Relaxed point defects in MgZn3TeS3 (Cmc21)

Each is one defect in a periodic cell, named by the atoms that it adds and removes. Nearby atoms may have rearranged, and its site needn't be the most stable one. Unless it was free, the lattice is the bulk crystal's, which may come from another functional.

One interstitial Te atom (Mg6S18Te7Zn18, charge -1, atomic moments summing to 0.6 μB), loosely relaxed in r2SCAN+rVV10:
49
Lattice="-7.9381 0 6.5068 3.9691 -6.8856 6.5068 3.9691 6.8856 6.5068" pbc="T T T"
S -0.125 1.256 2.366
Mg -0.296 -0.963 3.287
Zn 1.817 2.139 3.254
S 1.921 -4.437 5.631
Te -3.951 -1.155 5.587
S -1.932 2.377 5.561
S 2.001 2.391 5.582
S 0.036 -1.09 5.714
Zn -3.908 1.358 6.261
Zn -1.797 -2.326 6.532
Zn 1.93 -2.274 6.46
Mg 0.034 1.245 6.505
Zn 2.15 4.57 6.462
Te -0.016 -5.703 8.833
S 2.136 -2.302 8.775
S -1.604 -2.074 8.813
Te -3.954 1.037 8.827
Te 3.912 1.226 8.798
S -1.998 4.481 8.765
S 1.893 4.594 8.798
S -6.306 -1.958 8.851
S -0.003 1.35 8.951
Zn -3.923 -1.554 9.418
Zn 4.132 -1.309 9.448
Zn -0.093 5.541 9.504
Mg 0.319 -0.964 9.612
Zn 2.068 -4.418 9.721
Zn -1.944 2.375 9.734
Zn 1.873 2.471 9.721
Zn 5.658 2.808 9.859
Zn -1.706 -4.141 9.96
Te -3.861 -1.159 12.031
S 0.142 -1.243 11.974
Te 4.028 -1.111 12.044
S 2.012 2.44 12.042
S -2.012 2.469 12.052
S -1.865 -4.394 12.217
S -3.961 5.793 12.162
Zn -3.934 1.356 12.699
Mg 0.004 1.126 12.776
Zn 3.936 1.386 12.755
Mg -3.94 -5.594 12.896
Zn 1.919 -2.343 12.938
Zn -1.701 -2.161 13.122
Zn -2.144 4.596 13.068
S -0.852 0.105 14.753
Te 0.032 2.563 15.308
S -2.021 -2.641 15.405
Mg -0.041 -1.46 16.263

One interstitial Mg atom (Mg7S18Te6Zn18, charge +1, atomic moments summing to 0.4 μB), loosely relaxed in r2SCAN+rVV10:
49
Lattice="-7.9381 0 6.5068 3.9691 -6.8856 6.5068 3.9691 6.8856 6.5068" pbc="T T T"
S -0.041 1.171 2.454
Mg -0.004 -1.174 3.233
Zn 1.819 2.338 3.235
S 1.986 -4.508 5.563
Te -3.862 -1.22 5.564
S 1.987 2.348 5.55
S -1.935 2.364 5.571
S 0.053 -1.168 5.694
Zn -3.888 1.358 6.235
Mg 3.9 -5.688 6.52
Zn -1.704 -2.42 6.501
Zn 1.898 -2.366 6.488
Mg 0.032 1.176 6.504
Zn 2.144 4.468 6.502
Te -0.015 -5.708 8.784
S -5.986 -2.351 8.794
S 1.934 -2.373 8.82
S -1.975 -2.226 8.807
Te -3.987 1.207 8.79
Te 3.98 1.155 8.765
S -2.009 4.527 8.825
S 2.023 4.485 8.836
S 0.002 1.204 8.972
Zn -4.027 -1.301 9.426
Zn 3.905 -1.341 9.447
Zn 0.06 5.482 9.399
Zn -2.127 -4.321 9.61
Zn 2.099 -4.502 9.75
Zn 1.883 2.345 9.746
Zn -1.866 2.374 9.731
Mg 0.028 -1.128 9.774
S -1.984 -4.561 12.017
Te -3.947 -1.183 12.019
Te 4.015 -1.204 12.044
S -1.967 2.355 12.064
S 2.007 2.357 12.085
S -3.942 5.719 12.144
S 0.025 -1.193 12.24
Zn -3.96 1.334 12.671
Zn 3.989 1.3 12.652
Zn -1.856 -2.353 12.954
Zn 1.905 -2.376 12.995
Mg 0.01 1.184 12.976
Zn -2.092 4.475 12.982
S -2.093 -2.424 15.275
S -0.008 1.222 15.458
Mg -0.173 -1.247 16.118
Zn -1.888 2.394 16.233
Mg 1.996 0.079 17.289

One interstitial Zn atom (Mg6S18Te6Zn19, charge +2), relaxed in r2SCAN+rVV10:
49
Lattice="-7.9381 0 6.5068 3.9691 -6.8856 6.5068 3.9691 6.8856 6.5068" pbc="T T T"
S 0.002 1.186 2.495
Mg -0.002 -1.163 3.267
Zn 1.871 2.346 3.285
S 1.991 -4.524 5.638
Te -4.034 -1.129 5.559
S -1.953 2.368 5.638
S 1.989 2.359 5.607
S 0.015 -1.188 5.758
Zn -3.954 1.386 6.216
Zn -1.943 -2.288 6.393
Zn 1.972 -2.317 6.389
Mg 3.983 -5.722 6.537
Mg 0.031 1.189 6.547
Zn 2.125 4.497 6.513
Zn -0.018 -3.434 8.059
Te -3.959 1.163 8.798
Te 3.956 1.156 8.807
Te -0.006 -5.835 8.885
S -5.997 -2.404 8.863
S -1.917 -2.35 8.865
S 1.897 -2.368 8.854
S -2.049 4.502 8.862
S 2.014 4.509 8.86
S -0.003 1.254 9.012
Zn -4.097 -1.305 9.481
Zn 4.068 -1.303 9.501
Zn -0.017 5.25 9.538
Zn -1.895 2.365 9.807
Zn 1.89 2.368 9.79
Zn -2.171 -4.554 9.86
Zn 2.16 -4.569 9.853
Mg -0.002 -1.004 9.896
Te -3.882 -1.142 12.048
S -1.988 -4.501 12.144
Te 3.966 -1.214 12.078
S -1.951 2.374 12.132
S 2 2.388 12.143
S 0.013 -1.158 12.313
S -3.98 5.705 12.263
Zn 3.976 1.274 12.662
Zn -3.949 1.378 12.717
Zn 1.858 -2.373 13.044
Zn -2.142 4.503 13.035
Zn -1.826 -2.372 13.062
Mg 0.004 1.201 13.072
S -1.971 -2.398 15.38
S -0.017 1.193 15.532
Mg -0.025 -1.168 16.31
Zn -1.889 2.342 16.299

One interstitial Zn atom (Mg6S18Te6Zn19, charge +1, atomic moments summing to 0.6 μB), relaxed in r2SCAN+rVV10:
49
Lattice="-7.9381 0 6.5068 3.9691 -6.8856 6.5068 3.9691 6.8856 6.5068" pbc="T T T"
S -0.004 1.216 2.477
Mg -0.011 -1.141 3.226
Zn 1.865 2.372 3.28
S 2.028 -4.544 5.606
Te -3.989 -1.169 5.595
S -1.97 2.375 5.636
S 1.993 2.38 5.607
S 0.01 -1.102 5.683
Zn -3.952 1.35 6.236
Zn -1.861 -2.335 6.406
Zn 1.886 -2.336 6.424
Mg 0.021 1.217 6.526
Zn 2.122 4.515 6.529
Zn -0.007 -3.436 7.869
Te -3.977 1.156 8.826
Te 3.974 1.16 8.822
Te -0.003 -5.845 8.926
S -5.993 -2.392 8.871
S -1.979 -2.332 8.902
S 1.952 -2.333 8.907
S -2.029 4.494 8.876
S 2.007 4.486 8.871
S -0.019 1.213 8.993
Zn -4.059 -1.329 9.515
Zn 4.027 -1.317 9.523
Zn -0.006 5.324 9.552
Zn -2.147 -4.521 9.837
Zn 2.139 -4.53 9.831
Zn -1.892 2.349 9.801
Zn 1.873 2.332 9.77
Mg -0.013 -1.064 9.879
S -1.971 -4.508 12.143
Te -3.931 -1.165 12.092
Te 3.975 -1.184 12.104
S 1.96 2.342 12.102
S -1.971 2.361 12.133
S 0.001 -1.175 12.311
S -3.963 5.7 12.272
Zn 3.979 1.32 12.709
Zn -3.966 1.354 12.733
Mg -3.94 -5.717 13.03
Zn 1.864 -2.369 13.05
Zn -2.118 4.497 13.047
Zn -1.849 -2.375 13.07
Mg -0.009 1.183 13.058
S -1.969 -2.368 15.396
S 0.004 1.186 15.52
Mg -0.006 -1.168 16.313
Zn -1.867 2.347 16.287

S in place of one Mg atom (Mg5S19Te6Zn18, charge +2), loosely relaxed in r2SCAN+rVV10:
48
Lattice="-7.9381 0 6.5068 3.9691 -6.8856 6.5068 3.9691 6.8856 6.5068" pbc="T T T"
S 0.093 1.316 2.333
Mg -0.012 -1.243 3.197
S 1.845 -4.405 5.541
Te -3.992 -1.227 5.546
S -1.93 2.373 5.536
S 2 2.338 5.559
S -0.066 -1.114 5.661
Zn -3.75 1.197 6.275
Zn -1.846 -2.366 6.518
Zn 1.776 -2.297 6.472
Mg 0.027 1.192 6.529
Zn 2.088 4.491 6.495
Te 0.003 -5.729 8.847
S -5.948 -2.358 8.841
S 1.951 -2.286 8.803
Te -3.925 1.177 8.817
Te 3.95 1.196 8.806
S -1.994 4.506 8.843
S 1.976 4.511 8.826
S -1.988 -2.357 8.87
S 0.009 1.196 8.985
Zn -3.978 -1.345 9.476
Zn 3.928 -1.293 9.503
Zn -0.002 5.503 9.453
Zn -2.166 -4.545 9.566
Zn 2.019 -4.378 9.715
Mg -0.019 -1.143 9.77
Zn -1.823 2.38 9.781
Zn 1.856 2.378 9.783
Zn -5.943 2.474 9.762
Te -3.994 -1.193 12.067
Te 3.96 -1.169 12.086
S -1.935 2.281 12.105
S 1.969 2.383 12.122
S -0.002 -1.254 12.236
S -3.934 5.502 12.217
S -2.176 -4.601 12.357
Zn -3.943 1.348 12.722
Zn 3.946 1.336 12.738
Zn 1.883 -2.382 13.029
Mg 0.025 1.117 13.017
Zn -2.09 4.404 13.029
Zn -1.895 -2.18 13.138
S -3.773 -5.558 13.153
S -1.989 -2.287 15.416
S -0.052 1.166 15.5
Zn -1.888 2.39 16.249
Mg 0.04 -1.176 16.291

S in place of one Mg atom (Mg5S19Te6Zn18, charge -2), relaxed in r2SCAN+rVV10:
48
Lattice="-7.9381 0 6.5068 3.9691 -6.8856 6.5068 3.9691 6.8856 6.5068" pbc="T T T"
Mg -0.067 -1.54 3.323
S -0.458 0.822 3.357
S 2.019 2.408 5.402
S 2.02 -4.614 5.539
Te -3.936 -1.135 5.537
S -2.085 2.464 5.725
S 0.014 -1.376 5.807
Mg 0.003 1.128 6.076
Zn -4.068 1.392 6.237
Zn 2.187 4.517 6.386
Zn 1.91 -2.572 6.508
Zn -1.908 -2.438 6.511
S 4.457 -5.268 8.175
Te -0.114 -5.69 8.703
S 0.01 1.159 8.722
Te 3.973 1.169 8.699
S 1.905 4.428 8.748
S -5.964 -2.395 8.77
S -2.007 -2.348 8.843
Te -3.858 1.152 8.808
S -1.995 4.566 8.845
S 1.995 -2.417 8.852
Zn 3.994 -1.356 9.419
Zn 0.016 5.581 9.438
Zn -4.018 -1.347 9.475
Zn -5.903 2.581 9.536
Mg 0.014 -1.137 9.629
Zn 1.814 2.287 9.634
Zn -1.763 2.365 9.657
Zn -2.138 -4.47 9.834
Zn 1.813 -4.482 9.91
Te 3.987 -1.173 12.019
S 1.933 2.342 11.987
S -1.92 2.352 12.019
S -1.997 -4.446 12.103
Te -3.991 -1.189 12.063
S 0.027 -1.098 12.116
S -3.95 5.722 12.253
Zn -3.96 1.363 12.584
Zn 3.99 1.384 12.577
Zn -1.794 -2.331 12.932
Zn -2.143 4.531 12.907
Zn 1.847 -2.265 13.025
Mg 0.006 1.191 13.002
S -1.84 -2.117 15.281
S -0.007 1.248 15.448
Zn -1.895 2.368 16.282
Mg 0.078 -1.049 16.369

S in place of one Mg atom (Mg5S19Te6Zn18, charge -4), loosely relaxed in r2SCAN+rVV10:
48
Lattice="-7.9381 0 6.5068 3.9691 -6.8856 6.5068 3.9691 6.8856 6.5068" pbc="T T T"
Mg 0.218 -0.911 2.972
S -0.109 1.476 3.519
Zn 1.946 2.519 3.562
Te -3.967 -1.095 5.524
S 0.034 -1.287 5.617
S 2.102 -4.593 5.668
S -2.399 2.373 5.813
S 1.984 2.266 5.905
Mg -0.227 1.196 6.045
Zn 1.861 -2.463 6.447
Zn -1.849 -2.333 6.401
Zn 2.197 4.518 6.494
Zn -5.319 0.978 6.623
S -7.296 0.044 7.286
Te 0.072 -5.658 8.704
S -1.959 -2.262 8.754
S 1.929 -2.287 8.837
Te 4.07 1.2 8.838
S -0.004 1.254 8.785
S -1.864 4.573 8.761
S 2.089 4.621 8.836
S -5.829 -2.512 8.875
Te -4.028 1.246 8.878
Zn 3.973 -1.335 9.415
Zn -3.981 -1.3 9.495
Zn 0.083 5.628 9.453
Zn -2.007 -4.453 9.628
Zn 1.869 2.417 9.602
Mg -0.009 -1.032 9.675
Zn -1.822 2.407 9.728
Zn 1.883 -4.31 10.049
S -4.001 4.632 11.562
S -2.141 -4.249 11.846
Te 4.036 -1.188 12.024
S -1.805 2.264 12.038
S 2.012 2.385 11.986
Te -3.986 -1.091 12.093
S 0.089 -1.105 12.156
Zn 4.044 1.396 12.595
Zn -3.826 1.439 12.727
Zn 1.924 -2.404 12.948
Zn -1.809 -2.29 12.88
Mg 0.093 1.193 12.957
Zn -2.321 4.994 13.059
S -2.015 -2.369 15.222
S 0.079 1.176 15.404
Mg 0.025 -1.185 16.014
Zn -1.736 2.337 16.416

S in place of one Mg atom (Mg5S19Te6Zn18, charge +1, atomic moments summing to 0.7 μB), relaxed in r2SCAN+rVV10:
48
Lattice="-7.9381 0 6.5068 3.9691 -6.8856 6.5068 3.9691 6.8856 6.5068" pbc="T T T"
S 0.149 1.322 2.388
Mg 0.007 -1.222 3.183
S 1.805 -4.445 5.529
S -1.954 2.36 5.535
Te -4.002 -1.209 5.561
S 1.961 2.319 5.583
S -0.065 -1.14 5.658
Zn -3.836 1.24 6.264
Zn -1.872 -2.377 6.494
Zn 1.781 -2.35 6.453
Mg -0.009 1.167 6.521
Zn 2.086 4.469 6.504
Te 0.027 -5.731 8.835
S -5.951 -2.361 8.817
S 1.952 -2.305 8.799
Te -3.912 1.167 8.83
Te 3.948 1.189 8.792
S -1.997 4.51 8.842
S 1.975 4.521 8.843
S -1.982 -2.356 8.862
S 0.003 1.191 8.981
Zn -3.983 -1.353 9.479
Zn 3.926 -1.295 9.501
Zn -0.009 5.511 9.474
Zn -2.133 -4.542 9.577
Zn 2.076 -4.408 9.699
Mg -0.01 -1.15 9.771
Zn -1.826 2.381 9.791
Zn 1.859 2.378 9.774
Zn -5.904 2.495 9.798
Te -3.999 -1.207 12.068
Te 3.961 -1.182 12.086
S -1.96 2.287 12.113
S 1.929 2.362 12.113
S 0.002 -1.225 12.239
S -3.988 5.496 12.201
S -2.001 -4.523 12.342
Zn -3.972 1.314 12.706
Zn 3.908 1.328 12.715
Zn 1.881 -2.387 13.021
Mg -0.004 1.131 13.036
Zn -2.132 4.438 12.994
Zn -1.887 -2.223 13.102
S -3.645 -5.445 13.219
S -1.99 -2.279 15.401
S -0.037 1.183 15.52
Mg 0.028 -1.172 16.306
Zn -1.912 2.394 16.261

S in place of one Mg atom (Mg5S19Te6Zn18, charge -1, atomic moments summing to 0.7 μB), loosely relaxed in r2SCAN+rVV10:
48
Lattice="-7.9381 0 6.5068 3.9691 -6.8856 6.5068 3.9691 6.8856 6.5068" pbc="T T T"
S 0.845 1.348 1.602
S -0.5 0.824 3.01
Mg -0.094 -1.569 3.291
S 1.966 2.371 5.439
Te -3.978 -1.145 5.532
S 2.056 -4.6 5.595
S -0.009 -1.302 5.747
S -2.026 2.433 5.663
Zn -4.036 1.393 6.167
Mg -0.011 1.129 6.283
Zn 2.143 4.511 6.412
Zn 1.885 -2.513 6.453
Zn -1.919 -2.412 6.481
Te -0.076 -5.69 8.726
Te 3.968 1.202 8.72
S -5.963 -2.404 8.794
S 1.997 -2.359 8.81
S -2.014 -2.349 8.818
Te -3.873 1.167 8.775
S -0.028 1.156 8.817
S 1.867 4.405 8.761
S -2.024 4.571 8.837
Zn 3.98 -1.303 9.438
Zn -0.012 5.575 9.437
Zn -4.016 -1.348 9.47
Zn -5.853 2.644 9.642
Mg -0.013 -1.162 9.667
Zn 1.811 2.282 9.684
Zn -1.785 2.421 9.712
Zn -2.143 -4.482 9.79
Zn 1.847 -4.388 9.861
Te -3.982 -1.18 12.05
Te 3.973 -1.157 12.028
S -1.95 2.345 12.04
S 1.949 2.344 12.021
S -1.963 -4.43 12.06
S 0.026 -1.116 12.136
S -3.983 5.69 12.263
Zn -3.98 1.35 12.611
Zn 4.013 1.393 12.605
Zn -1.807 -2.33 12.93
Zn -2.169 4.518 12.938
Zn 1.853 -2.285 13.012
Mg 0.003 1.187 12.999
S -1.882 -2.135 15.288
S -0.012 1.236 15.446
Zn -1.867 2.368 16.327
Mg 0.05 -1.048 16.378

S in place of one Mg atom (Mg5S19Te6Zn18, charge -3, atomic moments summing to 0.7 μB), relaxed in r2SCAN+rVV10:
48
Lattice="-7.9381 0 6.5068 3.9691 -6.8856 6.5068 3.9691 6.8856 6.5068" pbc="T T T"
S 0.345 0.223 0.892
Mg 0.148 -1.001 3.004
S -0.038 1.452 3.455
Zn 1.968 2.533 3.483
S 2.063 -4.563 5.6
S 0.041 -1.255 5.614
Te -4.001 -1.055 5.565
S -2.291 2.368 5.8
S 2.081 2.402 5.808
Mg -0.119 1.237 6.031
Zn 1.854 -2.463 6.442
Zn -1.846 -2.293 6.404
Zn 2.181 4.572 6.565
Zn -5.549 0.86 6.659
Te 0.088 -5.655 8.713
S -1.962 -2.272 8.749
S -5.854 -2.478 8.776
S 1.951 -2.306 8.822
Te -4.054 1.224 8.81
S 0.017 1.23 8.758
Te 4.051 1.192 8.818
S -1.916 4.571 8.793
S 2.02 4.591 8.893
Zn 3.979 -1.341 9.423
Zn -3.973 -1.3 9.462
Zn 0.029 5.64 9.488
Zn -2.018 -4.46 9.631
Zn -1.826 2.374 9.592
Zn 1.86 2.385 9.638
Mg 0.002 -1.063 9.66
Zn 1.938 -4.325 10.037
S -2.057 -4.271 11.86
S -3.894 5.221 11.929
Te 4.029 -1.168 12.031
S -1.865 2.218 11.963
S 1.987 2.414 12.006
Te -3.967 -1.144 12.067
S 0.083 -1.1 12.143
Zn 4.031 1.408 12.604
Zn -3.876 1.343 12.723
Zn -1.774 -2.316 12.913
Zn -2.009 4.35 12.913
Zn 1.91 -2.394 12.958
Mg 0.093 1.187 12.962
S -1.96 -2.332 15.271
S 0.063 1.188 15.4
Mg 0.038 -1.167 16.122
Zn -1.763 2.364 16.357

S in place of one Zn atom (Mg6S19Te6Zn17, charge +4), loosely relaxed in r2SCAN+rVV10:
48
Lattice="-7.9381 0 6.5068 3.9691 -6.8856 6.5068 3.9691 6.8856 6.5068" pbc="T T T"
S 0.102 1.122 2.459
Mg 0.014 -1.219 3.291
Zn 1.868 2.314 3.351
S 2.06 -4.57 5.542
Te -3.995 -1.073 5.512
S 1.975 2.333 5.648
S -0.048 -1.218 5.736
S -1.908 2.31 5.687
Zn -3.995 1.412 6.179
Zn 2.245 4.461 6.446
Zn 1.739 -2.478 6.455
Zn -1.94 -2.316 6.499
Mg 0.046 1.084 6.589
Te 0.074 -5.259 8.74
S 1.287 -3.049 8.748
S -1.891 4.582 8.706
S -6.015 -2.397 8.798
S -2.215 -2.242 8.818
Te 4.082 1.172 8.817
Te -3.974 1.301 8.782
S 2.079 4.423 8.776
S 0.005 1.098 9.027
Zn -4.149 -1.236 9.525
S 4.164 -1.249 9.488
Zn 0.109 5.195 9.584
Zn -1.821 2.394 9.722
Zn -2.226 -4.333 9.764
Mg -0.244 -1.235 9.807
Zn 1.777 2.317 9.796
Zn 2.451 -4.638 9.993
Te 4.023 -1.111 12.017
S -1.997 -4.466 12.076
S -1.969 2.381 12.065
S 1.957 2.415 12.079
Te -4.083 -1.2 12.174
S -3.939 5.714 12.211
S -0.035 -1.186 12.256
Zn -3.93 1.314 12.583
Zn 3.977 1.484 12.579
Zn 1.785 -2.42 12.901
Zn -1.919 -2.336 12.944
Mg -3.913 -5.722 13.003
Mg -0.001 1.196 12.971
Zn -2.084 4.519 12.971
S 0.073 1.185 15.436
S -1.986 -2.274 15.471
Mg 0.203 -1.087 16.297
Zn -1.682 2.423 16.264

S in place of one Zn atom (Mg6S19Te6Zn17, charge +2), relaxed in r2SCAN+rVV10:
48
Lattice="-7.9381 0 6.5068 3.9691 -6.8856 6.5068 3.9691 6.8856 6.5068" pbc="T T T"
S 0.019 1.218 2.484
Mg -0.019 -1.155 3.245
Zn 1.906 2.343 3.267
Te -3.982 -1.178 5.533
S 2.035 -4.496 5.647
S -1.977 2.346 5.557
S 1.985 2.327 5.603
S -0.025 -1.189 5.715
Zn -3.961 1.319 6.212
Zn 2.207 4.463 6.422
Zn -1.889 -2.334 6.513
Zn 1.813 -2.332 6.531
Mg -0.019 1.156 6.494
Te 0.001 -5.771 8.704
S -1.938 4.509 8.738
S -2.056 -2.392 8.841
Te -3.955 1.118 8.808
S 2.021 4.487 8.761
S -6.026 -2.434 8.859
S 1.734 -2.38 8.9
Te 3.979 1.153 8.855
S -0.038 1.189 8.962
S 3.903 -1.342 9.385
Zn -4.031 -1.388 9.507
Zn 0.04 5.488 9.456
Zn 2.085 -4.578 9.738
Zn -1.892 2.385 9.744
Zn -2.078 -4.522 9.754
Mg -0.203 -1.115 9.808
Zn 1.743 2.395 9.77
Te 3.979 -1.088 11.934
S -1.952 -4.509 12.089
Te -3.959 -1.227 12.144
S -1.987 2.362 12.101
S 1.941 2.41 12.072
S -0.024 -1.152 12.248
S -3.933 5.721 12.242
Zn -3.951 1.285 12.645
Zn 3.956 1.492 12.639
Zn 1.786 -2.415 12.922
Mg -3.908 -5.7 13.036
Mg -0.008 1.199 13.028
Zn -2.088 4.501 13.023
Zn -1.815 -2.396 13.07
S -1.746 -2.383 15.421
S 0.021 1.189 15.496
Mg 0.178 -1.131 16.296
Zn -1.737 2.384 16.366

S in place of one Zn atom (Mg6S19Te6Zn17, charge +1, atomic moments summing to 0.7 μB), relaxed in r2SCAN+rVV10:
48
Lattice="-7.9381 0 6.5068 3.9691 -6.8856 6.5068 3.9691 6.8856 6.5068" pbc="T T T"
S 0.036 1.201 2.479
Mg -0.01 -1.158 3.233
Zn 1.925 2.397 3.223
Te -3.965 -1.172 5.534
S 2.035 -4.531 5.621
S -1.962 2.349 5.574
S 2.001 2.329 5.581
S -0.015 -1.194 5.703
Zn -3.954 1.328 6.226
Zn 2.208 4.469 6.407
Zn 1.833 -2.366 6.495
Zn -1.878 -2.347 6.51
Mg 0.008 1.158 6.491
Te -0.006 -5.768 8.757
S 1.634 -2.509 8.828
S -2.06 -2.391 8.836
Te -3.937 1.105 8.817
S -1.931 4.494 8.764
S 2.001 4.545 8.751
S -6.004 -2.421 8.851
Te 4 1.276 8.856
S 0.009 1.192 8.963
Zn -4.017 -1.378 9.52
S 3.501 -1.095 9.546
Zn 0.018 5.503 9.462
Zn -1.868 2.367 9.743
Zn 1.806 2.437 9.744
Zn 2.109 -4.612 9.757
Zn -2.077 -4.516 9.762
Mg -0.175 -1.136 9.78
Te 3.974 -1.094 12.006
S -1.953 -4.522 12.087
Te -3.94 -1.245 12.144
S -1.982 2.349 12.104
S 1.962 2.4 12.066
S -0.011 -1.165 12.221
S -3.92 5.714 12.222
Zn -3.955 1.266 12.661
Zn 3.96 1.456 12.691
Zn 1.809 -2.394 12.947
Mg -3.905 -5.71 13.031
Mg 0.008 1.18 13.01
Zn -2.077 4.501 13.013
Zn -1.789 -2.42 13.114
S -1.755 -2.399 15.386
S 0.047 1.173 15.479
Mg 0.113 -1.186 16.253
Zn -1.711 2.378 16.336

Te in place of one Mg atom (Mg5S18Te7Zn18, charge +2), loosely relaxed in r2SCAN+rVV10:
48
Lattice="-7.9381 0 6.5068 3.9691 -6.8856 6.5068 3.9691 6.8856 6.5068" pbc="T T T"
S -0.003 1.184 2.645
Mg -0.012 -1.276 3.303
Zn 1.946 2.422 3.293
S 1.914 -4.449 5.506
Te -3.95 -1.18 5.542
S -1.948 2.361 5.612
S 1.992 2.356 5.6
S -0.009 -1.181 5.739
Zn -3.882 1.289 6.238
Zn -1.855 -2.372 6.517
Zn 1.869 -2.264 6.542
Mg 0.019 1.169 6.534
Zn 2.028 4.46 6.552
Te 0.027 -5.732 8.802
S 1.969 -2.356 8.849
S -5.963 -2.344 8.83
S -1.981 -2.34 8.844
Te -3.974 1.166 8.8
Te 3.943 1.163 8.807
S -1.991 4.508 8.835
S 1.982 4.521 8.856
S -0.012 1.193 8.991
Zn -3.968 -1.341 9.46
Zn 3.954 -1.333 9.476
Zn -0.015 5.523 9.456
Zn -2.106 -4.508 9.601
Zn 2.027 -4.453 9.812
Mg -0.007 -1.153 9.759
Zn -1.869 2.369 9.754
Zn 1.843 2.37 9.759
S -1.909 -4.469 12.007
Te -3.962 -1.174 12.055
Te 3.98 -1.177 12.063
S -1.975 2.334 12.092
S 1.975 2.384 12.09
S 0.025 -1.201 12.229
S -3.959 5.574 12.171
Zn -3.956 1.334 12.731
Zn 3.898 1.307 12.727
Te -3.958 -5.703 13.013
Zn 1.881 -2.378 13.021
Zn -1.852 -2.269 13.037
Mg 0.013 1.161 12.978
Zn -1.999 4.444 13.024
S -2.008 -2.363 15.346
S -0.007 1.182 15.468
Mg -0.001 -1.187 16.142
Zn -1.88 2.366 16.116

Te in place of one Mg atom (Mg5S18Te7Zn18, charge +1, atomic moments summing to 0.6 μB), loosely relaxed in r2SCAN+rVV10:
48
Lattice="-7.9381 0 6.5068 3.9691 -6.8856 6.5068 3.9691 6.8856 6.5068" pbc="T T T"
S -0.012 1.144 2.774
Mg -0.01 -1.302 3.286
Zn 1.922 2.405 3.335
S 1.819 -4.431 5.462
Te -3.965 -1.202 5.538
S -1.966 2.365 5.636
S 2.005 2.351 5.635
S -0.037 -1.171 5.735
Zn -3.892 1.262 6.238
Zn -1.873 -2.386 6.494
Zn 1.826 -2.288 6.508
Mg 0.015 1.178 6.513
Zn 2.129 4.501 6.527
Te 3.987 -5.208 6.679
Te 0.044 -5.748 8.779
S -5.96 -2.375 8.812
S -1.977 -2.353 8.825
S 1.971 -2.375 8.83
Te 3.943 1.13 8.795
Te -3.986 1.16 8.811
S -2.007 4.512 8.843
S 1.977 4.494 8.852
S -0.026 1.177 8.973
Zn -3.975 -1.36 9.447
Zn 3.974 -1.374 9.46
Zn -0.011 5.509 9.458
Zn -2.092 -4.529 9.588
Mg -0.001 -1.169 9.743
Zn 1.839 2.344 9.735
Zn 2.036 -4.466 9.835
Zn -1.877 2.366 9.754
S -1.791 -4.414 11.949
Te -3.958 -1.213 12.047
Te 3.991 -1.219 12.05
S -1.972 2.329 12.092
S 1.967 2.365 12.072
S 0.053 -1.163 12.212
S -3.963 5.603 12.203
Zn -3.945 1.302 12.714
Zn 3.882 1.258 12.698
Zn 1.88 -2.369 13.031
Zn -1.801 -2.279 13.01
Mg 0.008 1.176 12.987
Zn -2.098 4.48 12.984
S -1.98 -2.389 15.334
S 0.001 1.164 15.466
Zn -1.878 2.341 16.107
Mg -0.007 -1.195 16.26

Te in place of one Zn atom (Mg6S18Te7Zn17, charge +2), loosely relaxed in r2SCAN+rVV10:
48
Lattice="-7.9381 0 6.5068 3.9691 -6.8856 6.5068 3.9691 6.8856 6.5068" pbc="T T T"
S 0.003 1.279 2.488
Mg -0.029 -1.11 3.233
Zn 1.94 2.309 3.274
Te -3.98 -1.18 5.53
S 2.028 -4.512 5.635
S -1.994 2.35 5.57
S 1.979 2.35 5.595
S -0.054 -1.163 5.697
Zn -3.965 1.304 6.225
Zn 2.188 4.481 6.445
Zn 1.732 -2.371 6.502
Zn -1.899 -2.338 6.519
Mg -0.02 1.178 6.491
Te -0.036 -5.816 8.721
S 1.534 -2.463 8.849
Te -3.935 1.078 8.831
Te 3.98 1.307 8.824
S -1.93 4.495 8.751
S 2.029 4.508 8.78
S -6.027 -2.4 8.872
S -2.086 -2.401 8.854
S -0.022 1.212 8.957
Te 3.952 -1.477 9.181
Zn -4.04 -1.41 9.528
Zn 0.039 5.471 9.455
Zn -1.884 2.384 9.746
Zn 2.008 -4.611 9.753
Zn -2.071 -4.534 9.756
Mg -0.254 -1.08 9.8
Zn 1.737 2.431 9.803
Te 3.994 -1.121 11.989
S -1.953 -4.519 12.091
S -1.975 2.37 12.096
S 1.96 2.4 12.095
Te -3.961 -1.224 12.217
S 0.018 -1.126 12.225
S -3.933 5.727 12.27
Zn -3.954 1.334 12.644
Zn 3.964 1.446 12.663
Zn 1.819 -2.402 12.935
Mg -3.918 -5.691 13.043
Zn -1.73 -2.408 13.011
Mg -0.001 1.209 13.038
Zn -2.08 4.509 13.031
S -1.564 -2.434 15.374
S 0.015 1.192 15.503
Mg 0.255 -1.1 16.34
Zn -1.737 2.404 16.358
